Relaxed structures: amorphous Ta59W27Nb14 oxide

A learned potential made each cell by melting and quenching, and DFT then relaxed it at 0 K.

A cell of the glass, with its volume free (Nb4O71Ta16W7), relaxed in r2SCAN+rVV10:
98
Lattice="11.2755 0 0 0 11.2755 0 0 0 11.2755" pbc="T T T"
O 2.926 11.031 0.282
O 0.481 2.624 0.57
O 9.169 1.403 0.686
O 4.099 2.604 0.69
Ta 7.633 2.385 0.941
O 8.163 4.199 0.893
Ta 9.47 8 0.861
O 11.201 8.544 0.885
Ta 1.509 9.86 0.853
O 0.263 11.256 0.924
O 3.065 8.39 1.194
O 6.144 1.521 1.813
O 9.46 6.397 1.846
W 10.801 1.532 1.947
O 8.611 9.037 2.336
Ta 4.661 2.572 2.497
O 10.183 3.173 2.469
O 4.86 10.112 2.571
Ta 8.825 4.759 2.67
O 1.936 9.838 2.744
O 4.979 4.364 2.773
W 3.843 8.765 2.805
O 9.749 0.372 2.98
O 7.815 2.893 3.024
O 1.475 4.736 2.97
O 0.87 1.416 3.11
O 5.009 7.328 3.107
O 7.213 5.467 3.339
O 3.119 2.223 3.489
O 1.172 7.441 3.778
Nb 9.026 10.022 3.855
O 10.745 9.437 4.137
Ta 5.487 5.739 4.154
O 5.574 2.127 4.262
O 9.765 5.1 4.314
W 1.733 5.802 4.286
O 7.739 0.122 4.472
O 3.51 5.88 4.61
O 3.238 8.843 4.605
Ta 7.473 1.928 4.687
Ta 1.34 9.32 4.665
Ta 1.862 1.737 4.872
O 0.352 2.905 5.028
O 1.549 11.132 5.034
O 8.218 8.926 5.308
O 8.741 3.046 5.433
O 5.254 4.251 5.529
O 6.477 6.662 5.545
O 0.76 5.326 5.721
O 3.805 1.086 5.751
Ta 10.364 4.106 5.83
W 4.833 2.537 6.125
O 2.818 3.181 6.166
O 9.997 0.21 6.255
O 0.877 8.72 6.434
O 6.524 1.924 6.503
Ta 7.245 8.011 6.631
O 5.461 8.885 6.649
O 1.129 1.473 6.816
O 10.151 2.708 7.348
O 10 5.206 7.325
O 3.107 6.907 7.373
W 10.694 1.029 7.61
O 8.582 7.198 7.7
Ta 2.379 2.432 8.016
O 4.493 2.715 8.043
Nb 4.368 8.179 7.979
O 2.87 9.494 8.003
O 7.543 9.591 8.137
O 1.716 4.422 8.209
O 6.084 7.097 8.27
Ta 0.973 9.073 8.296
O 0.471 10.859 8.33
O 2.857 0.673 8.545
O 0.753 7.155 8.842
O 10.201 9.045 8.8
O 9.364 0.446 9.007
Ta 9.291 5.859 8.973
Nb 2.23 6.015 8.98
O 0.643 2.185 9.088
O 7.562 5.241 9.308
W 8.817 10.008 9.285
O 4.038 6.705 9.632
O 4.771 9.26 9.56
Ta 3.471 10.628 9.765
O 2.824 2.955 9.903
O 10.483 4.556 9.901
W 5.902 6.071 9.875
O 4.89 0.637 10.026
Ta 4.762 2.506 10.204
O 1.733 9.377 10.17
O 5.185 4.478 10.264
Nb 0.798 3.628 10.369
O 9.402 7.081 10.451
O 6.679 2.439 10.586
O 1.81 5.272 10.69
O 8.536 9.524 10.993
O 6.436 6.914 11.265

A cell of the glass, with its volume free (Nb4O74Ta16W8), relaxed in r2SCAN+rVV10:
102
Lattice="11.4109 0 0 0 11.4109 0 0 0 11.4109" pbc="T T T"
O 4.53 0.081 0.268
Ta 7.265 2.955 0.531
Nb 10.252 4.4 0.459
O 4.285 4.812 0.467
Ta 7.174 9.266 0.54
O 5.325 2.417 0.862
O 1.86 10.169 0.99
W 1.871 8.262 1.22
Ta 10.103 7.499 1.327
O 10.879 9.318 1.329
O 9.104 2.957 1.428
O 3.466 7.699 1.476
O 8.214 8.07 1.509
Ta 0.204 11.042 1.454
O 0.33 3.758 1.562
Ta 5.304 0.606 1.809
O 7.258 1.374 1.829
O 6.736 4.328 1.781
O 6.316 10.366 1.818
O 0.665 7.12 1.966
O 2.912 3.175 2.144
Nb 4.888 4.129 2.133
O 9.731 5.695 2.078
O 9.936 0.114 2.509
O 1.159 0.975 2.613
W 1.292 2.801 2.746
Nb 9.007 1.62 2.973
O 3.932 11.335 3.056
O 1.869 9.135 3.242
O 5.023 2.463 3.384
O 10.005 7.892 3.357
O 5.013 5.322 3.527
O 10.533 2.529 3.611
O 8.05 5.647 4.06
W 3.049 10.117 4.123
W 9.725 6.31 4.154
O 6.518 7.783 4.329
O 1.428 3.481 4.368
O 11.045 5.116 4.442
O 8.033 1.564 4.568
O 4.261 9.061 4.833
O 6.343 10.716 4.797
Ta 6.334 5.872 5.037
Nb 4.583 2.807 5.257
O 6.459 3.964 5.414
O 2.129 10.891 5.399
Ta 11.025 3.393 5.513
W 6.291 9.162 5.524
O 3.077 1.803 5.57
O 9.179 3.409 5.843
O 9.679 6.923 5.826
O 0.327 1.712 5.93
O 3.828 4.383 5.863
O 4.881 6.592 6.022
O 2.181 6.882 6.203
O 7.996 9.042 6.243
O 5.713 1.793 6.342
Ta 7.562 2.453 6.302
O 7.351 6.355 6.598
Ta 1.866 0.973 6.924
W 3.38 5.963 6.984
O 11.261 4.047 7.241
O 5.479 9.081 7.194
Ta 8.622 7.6 7.447
O 8.043 1.169 7.567
O 0.843 10.959 7.624
O 3.523 0.394 7.793
O 2.29 4.699 7.776
O 7.39 3.765 7.949
O 10.314 8.07 8.155
O 1.265 2.086 8.396
O 3.946 7.075 8.403
O 4.483 4.507 8.728
O 7.391 8.372 8.671
O 8.859 5.978 8.795
Ta 0.877 4.054 8.877
Ta 5.426 8.199 8.954
O 9.886 0.119 9.114
O 0.443 5.918 9.088
O 6.112 0.021 9.252
W 7.464 4.938 9.301
O 6.259 6.222 9.298
Ta 7.966 0.377 9.378
Ta 0.344 11.233 9.439
O 4.216 9.535 9.507
Ta 4.05 0.034 9.578
O 4.279 2.015 9.839
Ta 11.188 7.558 9.796
O 0.267 9.471 9.784
O 2.217 0.072 10.048
W 4.17 3.747 10.246
O 10.967 3.635 10.339
O 2.345 3.901 10.257
O 7.976 1.84 10.476
O 6.244 3.832 10.462
O 1.474 7.748 10.923
O 9.674 8.002 10.862
O 5.98 8.345 10.9
O 8.09 10.441 10.867
O 8.437 4.514 10.967
O 11.31 0.557 11.346
O 10.871 6.105 11.372

A cell of the glass, with its volume free (Nb4O71Ta16W7), relaxed in r2SCAN+rVV10:
98
Lattice="11.1787 0 0 0 11.1787 0 0 0 11.1787" pbc="T T T"
O 8.849 10.973 0.068
O 4.937 9.884 0.195
Ta 3.367 8.663 0.28
O 10.596 9.219 0.459
O 0.289 0.573 0.6
O 3.928 1.254 0.72
O 11.079 5.73 0.704
O 6.61 0.599 1.284
O 4.603 3.825 1.31
O 2.344 5.025 1.686
Ta 10.006 10.961 1.651
O 4.12 7.843 1.838
Ta 4.913 11.083 1.764
O 3.037 10.107 2.056
O 8.742 4.162 2.179
Ta 10.243 5.417 2.297
O 9.305 6.98 2.321
O 8.738 9.645 2.42
O 9.389 1.295 2.545
W 3.771 4.502 2.754
O 6.915 7.241 2.829
O 5.694 9.67 2.848
O 0.123 10.346 2.979
O 1.781 1.336 3.173
O 10.837 3.425 3.187
O 4.45 0.793 3.408
O 4.431 6.001 3.442
Nb 5.279 7.916 3.372
Nb 1.878 10.528 3.477
Ta 8.637 2.831 3.555
O 0.339 5.963 3.604
Ta 8.465 8.249 3.603
O 7.014 1.964 3.724
O 4.845 3.456 3.922
O 2.394 3.829 3.939
O 1.666 8.482 3.916
W 0.971 2.673 4.177
O 8.091 4.367 4.742
O 9.85 7.486 4.699
Ta 5.3 1.845 4.755
Nb 0.567 7.402 4.882
O 9.138 9.788 4.938
O 6.995 8.382 4.959
O 0.19 1.263 5.064
O 4.615 8.564 5.133
O 2.303 10.587 5.307
O 9.245 2.383 5.433
O 5.657 11.151 5.606
O 0.517 3.56 5.82
O 3.755 1.95 5.906
O 1.505 6.332 6.12
W 5.945 9.493 6.142
O 6.37 2.613 6.287
O 0.205 9.093 6.277
Ta 7.903 3.59 6.474
W 9.506 9.614 6.665
Ta 10.681 1.934 6.887
O 7.608 9.877 6.915
O 9.956 0.162 7.012
W 1.983 10.055 7.135
O 10.263 5.594 7.244
O 9.189 7.869 7.233
O 1.296 1.328 7.282
O 2.685 8.522 7.325
Ta 0.995 4.986 7.394
O 2.53 3.844 7.509
O 7.526 5.172 7.459
Ta 3.097 2.018 7.662
O 3.334 11.122 7.748
O 8.973 2.648 7.841
O 5.287 9.209 7.794
O 0.041 3.42 8.194
Ta 8.837 6.294 8.305
O 0.877 10.249 8.62
O 4.531 2.451 8.798
O 7.106 7.488 8.848
O 9.442 9.733 8.923
O 1.176 5.689 9.123
O 10.767 1.322 9.272
O 9.285 4.737 9.527
Nb 6.077 8.818 9.612
O 6.64 10.857 9.581
O 2.425 1.65 9.795
W 10.105 3.112 9.766
O 9.561 7.248 9.907
Ta 1.123 0.325 10.103
O 4.522 7.879 10.081
O 3.051 4.222 10.499
W 9.248 8.941 10.483
Ta 7.288 0.969 10.749
O 8.738 2.305 10.677
O 6.091 2.456 10.679
Ta 4.178 2.672 10.703
O 2.233 10.035 10.76
O 0.254 3.547 10.859
Ta 1.617 5.38 11.004
O 7.502 8.751 11.028
O 2.198 7.15 11.142

A cell of the glass, with its volume free (Nb3O74Ta17W8), relaxed in r2SCAN+rVV10:
102
Lattice="11.4407 0 0 0 11.4407 0 0 0 11.4407" pbc="T T T"
O 0.231 2.526 0.226
O 2.557 7.27 0.161
O 4.157 10.74 0.231
O 0.782 9.632 0.512
O 6.801 10.504 0.48
Ta 9.309 7.389 0.72
O 6.476 3.995 0.815
O 9.554 9.211 0.902
Ta 3.25 5.702 1.047
O 2.649 3.889 1.095
O 2.285 1.159 1.298
O 9.056 2.546 1.294
O 10.457 0.316 1.744
Nb 6.924 2.312 1.811
Ta 5.357 10.486 1.778
O 5.579 1.1 1.864
O 10.205 5.996 1.913
O 5.199 8.586 1.858
O 7.732 7.335 1.958
Ta 11.02 9.959 1.995
O 1.662 6.002 2.172
O 4.662 5.987 2.262
O 0.144 8.17 2.691
O 8.048 0.927 2.785
Ta 6.076 7.169 2.823
O 3.773 11.023 2.933
W 2.316 0.631 3.002
Ta 9.95 1.754 2.967
W 0.114 6.386 3.088
O 1.044 10.744 3.086
O 0.42 1.867 3.275
O 6.612 10.364 3.281
O 6.581 3.167 3.39
O 9.582 9.731 3.455
O 2.839 2.303 3.656
O 9.136 3.385 3.815
O 0.306 4.529 3.769
O 7 5.648 3.888
Ta 8.266 10.832 4.094
O 9.639 0.778 4.547
Ta 1.309 3.176 4.529
O 5.816 7.982 4.467
W 7.706 4.2 4.642
O 10.488 6.651 4.567
O 1.662 6.857 4.588
O 2.287 0.402 5.142
O 3.683 9.356 5.326
O 2.508 4.328 5.381
O 4.267 6.133 5.355
O 8.142 7.837 5.66
O 8.791 5.046 5.823
O 7.91 10.542 5.927
O 0.387 2.496 6.008
O 6.711 3.384 5.956
W 2.477 6.128 5.971
Ta 9.497 6.896 6.192
Ta 4.946 7.789 6.193
W 2.723 10.52 6.254
O 10.626 8.41 6.714
O 1.235 9.713 6.743
O 6.035 0.711 6.817
O 0.759 5.923 6.88
O 3.163 7.548 7.028
O 5.581 9.476 6.959
O 8.925 2.367 7.139
O 11.09 0.213 7.205
Nb 6.946 2.134 7.437
Ta 10.703 2.127 7.544
O 6.042 6.92 7.458
Nb 7.044 10.373 7.623
W 10.851 9.883 7.742
O 2.884 4.963 7.816
O 3.431 11.131 7.785
O 11.273 3.886 8.146
O 8.909 6.515 8.059
O 9.142 10.06 8.129
O 7.722 0.605 8.632
W 1.272 5.051 8.557
O 6.049 2.973 8.78
Ta 7.349 6.95 8.932
O 7.14 8.881 8.898
O 0.107 9.351 9.286
O 10.812 1.571 9.368
O 1.162 6.619 9.406
O 5.575 11.023 9.422
O 6.572 5.38 9.67
O 2.68 9.318 9.797
O 1.705 3.864 9.936
Ta 3.627 10.901 9.864
O 2.404 0.873 10.104
O 9.243 3.525 10.285
Ta 7.154 0.249 10.501
Ta 5.665 3.913 10.559
O 4.116 2.732 10.72
O 8.259 7.157 10.679
Ta 1.2 8.25 10.699
O 9.003 0.558 10.929
W 10.012 2.166 10.997
O 4.342 5.253 10.987
O 6.634 1.895 11.072
Ta 2.286 2.521 11.214
O 11.044 7.353 11.277

A cell of the glass, with its volume free (Nb4O71Ta16W7), relaxed in r2SCAN+rVV10:
98
Lattice="11.2988 0 0 0 11.2988 0 0 0 11.2988" pbc="T T T"
W 8.799 3.912 0.097
Ta 8.07 0.174 0.153
O 5.007 1.969 0.21
O 8.286 2.192 0.371
O 2.374 5.412 0.542
O 8.631 9.586 0.524
O 1.245 11.004 0.636
W 1.941 7.052 0.651
Ta 9.812 8.152 0.864
O 6.916 6.657 0.985
O 0.215 7.15 1.238
O 6.698 0.41 1.484
O 8.675 4.8 1.669
O 6.141 3.821 1.835
O 3.006 7.847 1.873
Ta 5.551 1.816 2.069
O 10.717 9.653 2.296
W 0.68 10.962 2.281
O 3.799 3.118 2.424
O 0.114 1.328 2.619
Ta 6.895 5.285 2.584
O 9.108 7.458 2.556
O 4.254 0.656 2.767
O 5.428 6.377 3.115
O 2.759 5.675 3.357
O 2.055 10.573 3.37
O 0.922 3.994 3.454
O 6.69 2.042 3.581
O 4.601 9.07 3.561
W 2.845 3.78 3.743
Ta 3.764 7.237 3.698
O 7.804 9.537 3.719
O 9.608 2.766 4.004
Nb 3.949 10.653 4.136
O 7.495 4.551 4.172
Ta 0.153 2.515 4.376
Nb 9.095 8.127 4.362
O 2.198 2.205 4.513
O 2.237 8.134 4.682
O 5.63 11.258 4.842
Ta 7.894 2.726 4.882
O 4.014 4.202 5.048
O 11.182 0.618 5.063
O 10.797 7.645 5.067
Ta 7.303 10.525 5.215
O 7.907 7.173 5.339
O 8.258 0.863 5.547
O 4.341 6.853 5.496
O 9.305 9.768 5.673
O 3.427 10.532 5.959
O 6.499 3.012 6.248
O 0.043 3.193 6.176
Ta 1.123 7.721 6.16
O 1.952 6.056 6.306
O 6.799 9.232 6.429
O 8.869 3.579 6.452
Nb 10.465 11.039 6.491
O 0.727 9.874 6.638
Ta 3.833 5.475 6.714
O 5.9 5.533 7.138
O 1.866 1.006 7.161
O 2.995 3.782 7.259
Ta 6.986 7.427 7.267
O 10.064 1.27 7.478
O 2.407 8.447 7.546
Ta 7.231 4.041 7.628
O 8.27 5.784 7.644
Ta 2.451 10.505 7.56
W 10.302 3.197 7.813
O 11.209 7.453 7.839
O 5.307 8.069 7.945
O 8.631 8.154 7.932
Ta 2.289 2.477 8.322
O 10.551 4.968 8.254
O 3.583 6.215 8.426
Ta 9.727 6.75 8.643
O 10.228 10.264 8.574
O 3.935 1.602 8.804
O 8.715 3.167 8.817
O 0.421 2.664 8.872
O 6.041 3.296 8.882
O 3.727 10.017 8.885
Ta 3.764 8.081 9.016
O 6.958 7.035 9.319
O 1.401 11.086 9.291
O 7.239 0.053 9.949
Nb 4.575 2.957 10.044
O 2.771 3.437 9.988
W 11.129 10.641 10.037
O 2.21 7.828 10.329
O 7.646 4.913 10.402
O 9.566 7.08 10.569
O 4.809 7.61 10.645
O 5.029 4.885 10.666
W 6.121 6.315 10.714
O 10.064 0.493 10.931
O 10.44 4.078 10.943
O 11.125 9.087 10.914

A cell of the glass, with its volume free (Nb4O71Ta16W7), relaxed in r2SCAN+rVV10:
98
Lattice="11.275 0 0 0 11.275 0 0 0 11.275" pbc="T T T"
O 8.228 0.661 0.102
O 6.611 2.398 0.069
Ta 3.881 5.879 0.158
O 7.237 7.618 0.204
O 5.1 9.961 0.339
Ta 9.635 10.507 0.282
Nb 6.25 0.386 0.362
O 9.759 8.658 0.436
O 0.683 3.916 0.464
O 2.258 5.972 0.999
Ta 9.159 6.954 0.999
O 4.708 7.43 1.01
O 7.486 10.015 1.006
O 5.246 4.875 1.077
W 6.117 8.67 1.111
O 8.761 3.103 1.223
Ta 6.943 4.017 1.234
O 7.939 5.541 1.522
O 10.725 6.084 1.687
O 10.32 10.791 1.997
Ta 0.913 5.017 2.106
O 6.29 0.869 2.198
O 2.646 3.802 2.454
O 8.684 7.855 2.661
O 0.325 8.686 3.048
O 6.127 8.793 2.998
O 3.948 10.562 2.97
O 6.638 3.424 3.052
O 11.116 3.612 3.155
O 1.399 6.147 3.601
O 4.504 2 3.935
W 3.63 3.549 3.925
O 7.193 6.299 3.921
Ta 10.712 10.263 3.852
Ta 6.533 1.404 4.012
O 10.876 0.941 4.082
O 8.429 1.555 4.109
O 3.196 8.263 4.215
W 10.071 2.637 4.288
O 4.834 4.814 4.271
Ta 7.739 8.183 4.258
Ta 4.591 9.642 4.293
Ta 1.362 7.924 4.454
O 9.051 9.692 4.469
O 8.775 4.029 4.615
Ta 6.936 4.646 4.671
O 6.066 11.037 4.673
O 2.433 3.544 5.212
O 0.743 9.747 5.191
O 6.045 8.367 5.348
O 6.492 2.781 5.61
O 11.141 7.113 5.582
O 10.844 2.856 5.846
O 3.679 10.34 5.947
O 8.293 7.503 5.965
O 1.995 1.254 6.309
O 6.457 5.502 6.307
O 2.074 7.561 6.565
O 1.03 4.981 6.852
O 6.871 0.608 7.016
Ta 1.433 3.099 6.972
Ta 6.65 7.294 6.964
W 2.637 11.111 7.215
W 0.255 6.598 7.28
O 4.675 7.28 7.351
O 9.333 10.836 7.41
Nb 6.944 2.525 7.58
O 8.079 3.971 7.724
O 6.935 9.175 7.765
O 10.04 5.791 7.856
O 0.952 10.791 7.92
O 2.917 3.213 8.02
O 10.851 8.28 8.057
W 3.101 7.602 8.18
O 3.657 0.688 8.342
W 7.567 10.761 8.297
O 0.357 2.572 8.393
O 3.024 9.341 8.432
O 5.471 2.795 8.597
O 7.367 6.598 8.603
Ta 10.611 10.021 8.582
O 1.509 6.692 8.752
O 8.109 1.627 8.914
Ta 8.624 5.285 9.165
O 8.847 10.077 9.633
Nb 3.818 2.437 9.742
O 6.445 11.066 9.671
O 9.9 3.714 9.838
O 3.795 6.9 9.795
O 2.039 1.938 10.274
Nb 0.331 2.721 10.357
O 7.548 4.321 10.441
O 11.173 10.377 10.375
O 3.716 4.155 10.473
O 9.475 6.317 10.48
Ta 8.596 2.487 10.727
O 4.556 1.23 10.948
O 10.412 1.459 10.984
